Relaxed surfaces of SnZn26Te27 (P3m1)

Miller indices refer to the conventional cell with roughly a = 13.0 Å, c = 10.6 Å. A slab's termination, or an adsorbate's site, needn't be the most stable one. Unless it was free, the lattice is the bulk crystal's, which may come from another functional.

A (11-20) slab (2 Sn, 54 Te and 52 Zn atoms), relaxed in r2SCAN+rVV10 with the first 36 atoms held:
108
Lattice="10.5421 0 0 0 22.4603 0 0 0 25.2038" pbc="T T F"
Te 2.403 0 11.58
Sn 8.746 0 11.58
Zn 6.978 2.623 11.58
Te 9.666 2.74 11.58
Zn 3.429 5.003 11.58
Te 6.068 5.057 11.58
Te 2.559 7.487 11.58
Zn 10.482 7.487 11.58
Zn 7.002 9.994 11.58
Te 9.638 9.988 11.58
Zn 3.514 12.48 11.58
Te 6.15 12.486 11.58
Te 2.633 14.974 11.58
Zn 10.539 14.974 11.58
Zn 7.009 17.477 11.58
Te 9.653 17.46 11.58
Te 6.141 19.969 11.58
Zn 3.477 20.1 11.58
Zn 3.477 1.18 13.624
Te 6.141 1.245 13.737
Te 9.638 6.236 13.746
Zn 3.429 8.729 13.731
Te 6.068 8.701 13.684
Zn 0.042 11.272 13.67
Zn 7.009 13.722 13.748
Te 9.653 13.73 13.734
Zn 3.514 16.22 13.74
Te 6.15 16.217 13.734
Zn 0.042 18.634 13.741
Te 2.66 18.717 13.719
Te 2.66 3.724 13.753
Zn 0.042 3.784 13.813
Zn 7.002 6.233 13.751
Te 2.66 11.25 13.752
Zn 6.978 21.149 13.852
Te 9.666 21.09 13.953
Te 6.096 19.956 6.988
Te 2.742 0.121 7.123
Te 9.708 2.609 7.103
Te 6.202 5.087 7.102
Te 2.694 7.588 7.106
Te 9.716 10.116 7.081
Te 6.202 12.585 7.102
Te 2.697 15.061 7.105
Te 9.703 17.488 7.06
Zn 0.283 0.399 7.802
Zn 7.247 2.85 7.84
Zn 3.745 5.348 7.833
Zn 0.232 7.886 7.804
Zn 7.258 10.348 7.818
Zn 3.747 12.827 7.837
Zn 0.231 15.273 7.807
Zn 7.24 17.776 7.778
Zn 3.671 20.279 7.797
Te 9.609 21.036 9.156
Zn 6.92 21.077 9.191
Zn 10.538 3.787 9.282
Zn 6.962 6.213 9.345
Zn 10.522 18.549 9.32
Te 9.61 6.258 9.426
Zn 3.452 8.687 9.367
Te 6.104 8.719 9.449
Zn 10.489 11.177 9.353
Zn 6.988 13.68 9.354
Zn 3.473 16.174 9.355
Zn 3.438 1.123 9.471
Te 6.118 1.196 9.465
Te 2.623 3.691 9.452
Te 2.595 11.195 9.47
Te 9.631 13.68 9.473
Te 6.12 16.181 9.466
Te 2.607 18.672 9.496
Te 9.635 9.988 15.773
Te 2.626 22.426 15.848
Te 9.634 2.46 15.885
Te 6.12 4.957 15.874
Te 2.587 7.457 15.875
Zn 10.465 7.486 15.94
Zn 6.985 9.904 15.874
Te 6.108 12.426 15.863
Te 2.602 14.938 15.861
Te 9.635 17.375 15.869
Te 6.065 19.887 15.945
Zn 6.979 2.446 15.965
Zn 3.471 4.954 15.968
Zn 3.449 12.44 15.985
Zn 10.504 14.854 15.976
Zn 6.989 17.395 15.971
Zn 3.412 19.894 15.988
Zn 0.002 22.437 16.096
Zn 3.76 1.6 17.481
Zn 0.246 4.119 17.495
Zn 7.284 6.602 17.483
Zn 3.771 9.085 17.5
Zn 7.247 14.052 17.517
Zn 3.736 16.569 17.505
Zn 0.197 19.038 17.504
Zn 7.261 21.552 17.522
Te 6.216 1.343 18.219
Te 2.702 3.835 18.217
Te 9.741 6.366 18.209
Te 6.245 8.852 18.174
Te 2.68 11.307 18.211
Te 9.711 13.783 18.22
Te 6.196 16.294 18.222
Te 2.653 18.789 18.241
Te 9.706 21.27 18.291
Sn 10.319 10.922 18.458

A (21-30) slab (3 Sn, 81 Te and 78 Zn atoms), relaxed in r2SCAN+rVV10 with the first 59 atoms held:
162
Lattice="10.5421 0 0 0 34.3087 0 0 0 26.8921" pbc="T T F"
Zn 6.978 22.789 11.168
Zn 7.002 0.011 11.262
Te 9.638 0.006 11.263
Zn 6.978 11.394 11.385
Te 9.666 11.356 11.495
Te 2.66 8.981 11.714
Te 2.559 31.858 11.736
Zn 10.482 31.858 11.736
Zn 0.042 8.904 11.751
Zn 0.042 20.341 11.752
Te 2.66 20.426 11.758
Zn 3.514 6.534 12.206
Te 6.15 6.53 12.201
Zn 3.514 17.971 12.209
Te 6.15 17.969 12.215
Zn 3.429 29.419 12.205
Te 6.068 29.472 12.195
Te 9.666 27.197 12.633
Zn 7.009 4.082 12.687
Te 9.653 4.087 12.671
Zn 7.009 15.515 12.673
Te 9.653 15.526 12.686
Zn 6.978 27.082 12.655
Zn 0.042 1.661 13.072
Te 2.66 13.087 13.136
Te 2.66 1.655 13.158
Zn 0.042 13.125 13.213
Te 2.403 24.506 13.151
Sn 8.746 24.506 13.151
Zn 3.429 10.616 13.633
Te 6.141 22.06 13.621
Zn 3.477 22.189 13.597
Te 6.068 33.448 13.572
Zn 3.429 33.484 13.614
Te 6.068 10.598 13.685
Zn 7.002 8.161 14.085
Te 9.638 8.165 14.089
Zn 7.009 19.613 14.092
Te 9.653 19.596 14.095
Zn 7.002 31.037 14.105
Te 9.638 31.039 14.099
Zn 0.042 5.745 14.487
Te 2.66 5.697 14.558
Te 2.633 17.154 14.565
Zn 10.539 17.154 14.565
Zn 0.042 28.644 14.628
Te 2.66 28.574 14.58
Zn 3.477 26.051 14.934
Te 6.141 3.266 15.041
Zn 3.514 14.706 15.037
Te 6.15 14.712 15.035
Te 6.141 26.137 15.034
Zn 3.477 3.223 15.165
Te 9.666 0.657 15.324
Zn 6.978 0.733 15.412
Zn 7.002 12.264 15.507
Te 9.638 12.259 15.508
Zn 6.978 23.648 15.629
Te 9.666 23.609 15.74
Te 9.879 33.635 6.792
Te 2.887 8.324 7.317
Te 2.845 19.693 7.302
Te 2.732 31.095 7.324
Te 6.238 5.839 7.811
Te 6.268 17.188 7.806
Te 6.199 28.663 7.79
Zn 0.296 31.518 7.943
Zn 7.775 33.191 7.935
Te 9.709 3.333 8.234
Te 9.705 26.248 8.24
Te 9.719 14.627 8.29
Zn 0.721 8.047 8.411
Zn 3.83 17.576 8.449
Zn 0.746 19.25 8.45
Zn 3.8 6.18 8.477
Zn 3.745 29.035 8.491
Te 2.65 0.934 8.717
Sn 10.36 11.788 8.681
Te 2.759 23.776 8.721
Te 2.664 12.312 8.759
Zn 0.039 0.947 8.938
Zn 7.28 3.762 8.913
Zn 7.271 15.106 8.936
Zn 7.253 26.604 8.937
Te 6.146 21.333 9.185
Te 6.262 9.993 9.287
Zn 0.321 24.214 9.308
Zn 3.171 32.789 9.303
Zn 3.654 9.963 9.394
Zn 3.544 21.353 9.41
Te 5.959 32.642 9.499
Zn 6.753 7.515 9.786
Zn 6.738 18.895 9.773
Zn 6.936 30.163 9.802
Te 9.601 30.263 9.833
Te 9.515 7.287 9.975
Te 9.501 18.628 10.017
Zn 10.532 27.791 10.176
Zn 10.478 4.771 10.257
Zn 10.501 16.128 10.282
Te 2.612 16.313 10.349
Te 2.596 4.881 10.352
Te 2.616 27.712 10.378
Zn 3.442 2.356 10.724
Zn 3.447 13.803 10.716
Te 6.105 2.445 10.8
Zn 3.423 25.153 10.844
Te 6.107 25.319 10.849
Te 6.108 13.848 10.857
Te 9.655 22.679 11.002
Te 2.61 21.172 15.922
Te 2.574 9.728 15.964
Te 2.655 32.627 15.978
Zn 10.442 9.798 16.055
Zn 10.487 21.128 16.108
Zn 10.526 32.61 16.057
Te 6.125 7.359 16.413
Te 6.138 18.746 16.418
Te 6.133 30.133 16.403
Zn 3.467 7.279 16.537
Zn 3.477 18.739 16.538
Zn 3.482 30.173 16.535
Te 9.708 4.765 16.8
Zn 7.087 4.975 16.898
Te 9.668 16.217 16.86
Te 9.668 27.681 16.893
Zn 7.034 16.302 16.994
Zn 7.026 27.709 17
Zn 3.872 0.248 17.24
Zn 3.782 11.575 17.271
Zn 3.709 23.014 17.312
Te 2.477 2.368 17.444
Te 2.576 13.844 17.362
Te 2.582 25.316 17.355
Zn 10.397 13.719 17.606
Zn 10.446 25.242 17.736
Zn 7.387 31.972 17.657
Zn 7.46 9.088 17.767
Zn 7.394 20.523 17.784
Te 6.357 0.016 17.915
Te 6.249 11.426 17.96
Sn 8.905 2.099 18.058
Te 6.159 22.838 18.051
Zn 0.368 6.616 18.165
Zn 0.236 18.106 18.187
Zn 0.264 29.584 18.191
Zn 4.051 4.112 18.529
Te 9.889 8.986 18.505
Te 9.797 31.942 18.491
Zn 3.795 15.737 18.628
Te 9.81 20.461 18.562
Zn 3.801 27.189 18.636
Te 2.846 6.441 18.922
Te 2.702 18.047 18.936
Te 2.717 29.505 18.95
Te 6.542 3.931 19.19
Zn 7.471 13.469 19.243
Zn 7.451 24.885 19.277
Te 6.225 15.706 19.41
Te 6.228 27.138 19.423
Te 9.804 13.007 19.947
Te 9.782 24.493 20.042

A (01-11) slab (2 Sn, 54 Te and 52 Zn atoms), relaxed in r2SCAN+rVV10 with the first 48 atoms held:
108
Lattice="12.9675 0 0 -6.4837 15.403 0 0 0 29.1167" pbc="T T F"
Zn 6.484 9.942 11.427
Zn -2.233 10.003 11.432
Zn 2.233 10.003 11.432
Te 0 8.613 11.477
Te 4.33 8.429 11.632
Te 8.637 8.429 11.632
Zn 2.272 3.82 12.291
Zn 10.696 3.82 12.291
Zn 6.484 3.891 12.257
Te 4.38 2.309 12.46
Te 8.588 2.309 12.46
Te 0 2.387 12.488
Sn 0 5.986 12.682
Zn 0 13.21 13.068
Zn -4.324 13.258 13.138
Zn 4.324 13.258 13.138
Te 6.484 11.747 13.35
Te -2.173 11.751 13.382
Te 2.173 11.751 13.382
Zn 4.394 7.275 13.994
Zn 8.573 7.275 13.994
Te 6.484 5.691 14.183
Te 2.373 5.617 14.291
Te 10.594 5.617 14.291
Zn 4.313 1.149 14.83
Zn 8.655 1.149 14.83
Zn 0 1.164 14.826
Te 0 15.056 14.954
Te -4.33 15.061 15.062
Te 4.33 15.061 15.062
Te 0 8.86 15.743
Zn -2.044 10.455 15.719
Zn 2.044 10.455 15.719
Zn 6.484 10.531 15.698
Te 4.311 9.05 15.917
Te 8.656 9.05 15.917
Zn 6.484 4.445 16.51
Zn 2.161 4.454 16.641
Zn 10.807 4.454 16.641
Te 0 2.961 16.766
Te 4.317 2.955 16.751
Te 8.65 2.955 16.751
Zn 0 13.904 17.284
Zn -4.315 13.829 17.397
Zn 4.315 13.829 17.397
Te -2.157 12.326 17.617
Te 2.157 12.326 17.617
Te 6.484 12.34 17.616
Te -0.002 7.656 7.04
Te 4.325 7.6 7.183
Te 8.64 7.601 7.184
Zn -2.167 8.873 7.669
Zn 2.164 8.871 7.669
Zn 6.482 8.862 7.704
Te -0.004 1.683 8.016
Te 4.315 1.671 7.996
Te 8.646 1.671 7.997
Zn 2.163 2.978 8.564
Zn 6.48 2.963 8.553
Zn 10.797 2.978 8.564
Te -2.193 11.15 8.926
Te 2.189 11.15 8.919
Te 6.482 11.142 8.956
Zn -0.001 12.416 9.382
Zn -4.339 12.491 9.408
Zn 4.334 12.485 9.414
Zn -0.002 6.743 9.528
Zn 4.328 6.647 9.671
Zn 8.637 6.647 9.671
Te 6.482 5.139 9.924
Te -2.16 5.165 9.927
Te 2.156 5.164 9.926
Zn 4.336 0.663 10.42
Zn 8.628 0.662 10.421
Zn -0.003 0.709 10.452
Te -0.002 14.524 10.742
Te -4.329 14.58 10.806
Te 4.324 14.578 10.806
Zn 0.001 8.057 18.242
Te 6.484 6.296 18.335
Zn 4.334 7.853 18.335
Zn 8.635 7.852 18.335
Te -2.127 6.376 18.395
Te 2.127 6.377 18.393
Te 6.483 0.37 19.18
Zn 0 1.759 19.218
Zn 4.327 1.825 19.203
Zn 8.639 1.825 19.204
Te 2.181 0.27 19.272
Te 10.786 0.27 19.272
Zn 6.486 10.968 20.015
Zn -2.285 10.887 20.126
Zn 2.29 10.888 20.128
Zn 2.153 4.621 20.286
Zn 6.482 4.587 20.273
Zn 10.811 4.619 20.285
Te 4.399 9.418 20.338
Te 8.574 9.417 20.338
Te 0.004 9.523 20.345
Sn 0.001 13.017 20.42
Zn -4.321 13.825 21.118
Zn 4.323 13.826 21.118
Te -0.001 3.502 21.163
Te 4.31 3.531 21.178
Te 8.654 3.531 21.179
Te 6.485 12.773 21.963
Te -2.298 12.676 22.148
Te 2.299 12.679 22.148

A (01-12) slab (3 Sn, 81 Te and 78 Zn atoms), relaxed in r2SCAN+rVV10 with the first 67 atoms held:
162
Lattice="12.9675 0 0 0 24.8113 0 0 0 28.4628" pbc="T T F"
Te 0 24.387 11.435
Te 4.317 24.386 11.419
Te 8.65 24.386 11.419
Zn 6.484 1.065 11.652
Zn 2.161 1.033 11.78
Zn 10.807 1.033 11.78
Te 2.104 14.934 11.912
Te 10.864 14.934 11.912
Te 6.484 15 11.962
Zn 4.212 16.423 12.218
Zn 8.755 16.423 12.218
Zn 0 16.501 12.208
Te 0 5.5 12.291
Te 4.311 5.627 12.515
Te 8.656 5.627 12.515
Zn 2.044 7.025 12.762
Zn 10.924 7.025 12.762
Zn 6.484 7.104 12.765
Te 6.484 21.233 12.93
Te 2.154 21.01 13.02
Te 10.814 21.01 13.02
Sn 6.484 18.361 13.261
Zn 0 22.512 13.294
Zn 4.25 22.568 13.318
Zn 8.717 22.568 13.318
Te 0 11.636 13.46
Te 4.33 11.607 13.564
Te 8.638 11.607 13.564
Zn 2.171 13.097 13.806
Zn 6.484 13.113 13.806
Zn 10.796 13.097 13.806
Te 6.484 2.178 14.023
Te 2.139 2.22 14.114
Te 10.829 2.22 14.114
Zn 4.332 3.672 14.283
Zn 8.635 3.672 14.283
Zn 0 3.82 14.266
Te 0 17.616 14.597
Te 4.111 17.512 14.676
Te 8.857 17.512 14.676
Zn 2.09 19.18 14.908
Zn 10.878 19.18 14.908
Te 2.157 8.216 15.146
Te 6.484 8.229 15.149
Te 10.81 8.216 15.146
Zn 0 9.819 15.318
Zn 4.315 9.713 15.402
Zn 8.652 9.713 15.402
Te 0 23.632 15.681
Te 4.311 23.626 15.713
Te 8.656 23.626 15.713
Zn 2.159 0.324 15.948
Zn 6.484 0.299 15.866
Zn 10.808 0.324 15.948
Te 2.166 14.22 16.191
Te 6.484 14.22 16.207
Te 10.801 14.22 16.191
Zn 0 15.71 16.424
Zn 4.323 15.679 16.551
Zn 8.644 15.679 16.551
Te 0 4.834 16.733
Te 4.38 4.768 16.683
Te 8.588 4.768 16.683
Zn 2.272 6.257 16.99
Zn 6.484 6.335 16.979
Zn 10.696 6.257 16.99
Te 6.484 20.145 17.062
Te 4.341 0.189 7.045
Te 8.626 0.189 7.045
Te 0 0.252 7.199
Te 2.17 15.668 7.636
Te 10.798 15.668 7.636
Te 6.484 15.661 7.65
Te 0 6.774 7.9
Zn 6.484 1.24 7.957
Sn 0 3.796 8.03
Zn 2.259 1.168 8.098
Zn 10.709 1.168 8.098
Te 4.312 6.306 8.111
Te 8.655 6.306 8.111
Zn 0 16.691 8.53
Te 6.484 21.706 8.481
Zn 4.326 16.687 8.564
Zn 8.641 16.687 8.564
Te 2.164 21.679 8.616
Te 10.804 21.679 8.616
Zn 6.484 7.354 9.039
Te 0 12.244 9.032
Zn 0 23.093 9.008
Zn 4.325 23.116 8.952
Zn 8.643 23.116 8.952
Zn 2.195 7.422 9.067
Zn 10.772 7.422 9.067
Te 4.323 12.281 9.142
Te 8.645 12.281 9.142
Zn 2.139 13.709 9.436
Zn 10.829 13.709 9.436
Zn 6.484 13.727 9.472
Te 2.144 3.025 9.942
Te 6.484 3.007 9.88
Te 10.823 3.025 9.942
Zn 4.324 4.535 10.031
Zn 8.644 4.535 10.031
Zn 6.484 20.12 10.444
Te 0 18.435 10.458
Te 4.328 18.45 10.497
Te 8.64 18.45 10.497
Zn 2.152 19.986 10.522
Zn 10.816 19.986 10.522
Te 6.484 9.035 11
Zn 0 10.588 10.955
Te 2.167 9.039 11.069
Te 10.8 9.039 11.069
Zn 4.325 10.604 11.052
Zn 8.643 10.604 11.052
Te 2.172 20.376 17.273
Te 10.795 20.376 17.273
Zn 4.474 21.759 17.625
Zn 8.494 21.759 17.625
Zn 0 21.887 17.659
Sn 0 8.118 17.82
Te 4.32 10.895 17.784
Te 8.648 10.895 17.784
Te 0 11.008 17.752
Zn 2.169 12.438 18.111
Zn 6.484 12.404 18.115
Zn 10.798 12.438 18.111
Te 6.484 1.436 18.263
Te 2.162 1.471 18.321
Te 10.806 1.471 18.321
Zn 2.165 18.183 18.503
Zn 10.803 18.183 18.503
Zn 0 2.946 18.63
Zn 4.343 2.923 18.609
Zn 8.624 2.923 18.609
Zn 6.484 18.185 18.572
Te 0 16.838 18.927
Zn 4.328 8.702 19.049
Zn 8.639 8.702 19.049
Te 4.316 16.844 19.021
Te 8.652 16.844 19.021
Te 6.484 7.387 19.487
Zn 2.182 24.038 19.597
Zn 6.484 24.033 19.583
Zn 10.785 24.038 19.597
Te 2.227 7.422 19.659
Te 10.741 7.422 19.659
Zn 0 14.533 20.122
Te 4.335 22.712 20.089
Te 8.632 22.712 20.089
Te 0 22.765 20.133
Zn 4.312 14.521 20.162
Zn 8.656 14.521 20.162
Zn 2.212 5.037 20.634
Zn 6.484 5.046 20.648
Zn 10.756 5.037 20.634
Te 2.152 13.243 20.636
Te 6.484 13.244 20.627
Te 10.815 13.243 20.636
Te 4.349 3.743 21.137
Te 8.619 3.743 21.137
Te 0 3.833 21.121
